Relaxed point defects in CoO2 (P-3m1)

Each is one defect in a periodic cell, named by the atoms that it adds and removes. Nearby atoms may have rearranged, and its site needn't be the most stable one. Unless it was free, the lattice is the bulk crystal's, which may come from another functional.

One O vacancy (Co32O63), relaxed in r2SCAN+U:
95
Lattice="-4.1822 2.4719 -9.2049 -11.1526 0 0 16.7289 9.8036 -0.0222" pbc="T T T"
Co -12.587 2.441 -8.392
Co -9.799 2.441 -8.391
Co -7.011 2.441 -8.389
Co -4.222 2.441 -8.389
Co -8.404 4.892 -8.398
Co -5.616 4.891 -8.393
Co -2.828 4.892 -8.4
Co -0.04 4.892 -8.399
Co -4.223 7.342 -8.398
Co -1.434 7.343 -8.401
Co 1.354 7.343 -8.401
Co 4.143 7.342 -8.401
Co -0.04 9.794 -8.404
Co 2.749 9.793 -8.406
Co 5.536 9.793 -8.409
Co 8.324 9.794 -8.405
O -9.798 4.076 -7.465
O -7.011 4.075 -7.464
O -4.22 4.075 -7.464
O -1.435 4.076 -7.466
O -5.617 6.525 -7.469
O -2.829 6.523 -7.469
O -0.04 6.524 -7.47
O 2.75 6.524 -7.471
O -1.435 8.975 -7.473
O 1.355 8.975 -7.474
O 4.144 8.973 -7.478
O 6.928 8.975 -7.474
O 2.75 11.428 -7.48
O 5.536 11.426 -7.481
O 8.323 11.427 -7.48
O 11.113 11.428 -7.479
O -4.3 5.751 -4.753
O 1.431 5.751 -4.753
O 4.143 10.482 -4.788
O -8.404 3.258 -4.704
O -5.616 3.258 -4.704
O -2.813 3.279 -4.7
O -0.054 3.279 -4.7
O -1.433 5.678 -4.714
O 4.142 5.699 -4.707
O -0.035 8.149 -4.729
O 2.755 8.145 -4.722
O 5.53 8.145 -4.722
O 8.32 8.149 -4.729
O 6.932 10.611 -4.734
O 9.719 10.608 -4.734
O 12.505 10.611 -4.734
Co -2.859 4.899 -3.857
Co -0.008 4.9 -3.858
Co -9.799 2.432 -3.773
Co -7.01 2.434 -3.779
Co -4.221 2.432 -3.773
Co -1.434 2.433 -3.829
Co -5.625 4.891 -3.771
Co 2.758 4.891 -3.771
Co -1.434 7.331 -3.797
Co 1.37 7.343 -3.79
Co 4.143 7.334 -3.779
Co 6.915 7.343 -3.79
Co 2.759 9.776 -3.807
Co 5.526 9.776 -3.807
Co 8.323 9.786 -3.805
Co 11.114 9.786 -3.805
O -8.406 1.613 -2.85
O -5.614 1.613 -2.85
O -2.821 1.611 -2.867
O -0.046 1.611 -2.867
O -4.212 4.081 -2.858
O 1.344 4.082 -2.858
O -0.036 6.504 -2.88
O 8.321 6.504 -2.88
O 4.142 8.961 -2.855
O 6.941 8.972 -2.867
O 9.719 8.958 -2.877
O 12.497 8.972 -2.867
O 4.142 4.059 -2.838
O 2.755 6.522 -2.841
O 5.53 6.523 -2.84
O -9.798 0.787 -0.118
O -7.01 0.787 -0.119
O -4.223 0.787 -0.117
O -1.434 0.787 -0.115
O -5.616 3.238 -0.124
O -2.824 3.238 -0.129
O -0.044 3.24 -0.128
O 2.748 3.238 -0.125
O -1.433 5.683 -0.135
O 1.353 5.688 -0.126
O 4.142 5.689 -0.126
O 6.931 5.688 -0.128
O 2.748 8.139 -0.131
O 5.537 8.139 -0.131
O 8.325 8.139 -0.135
O 11.112 8.139 -0.134
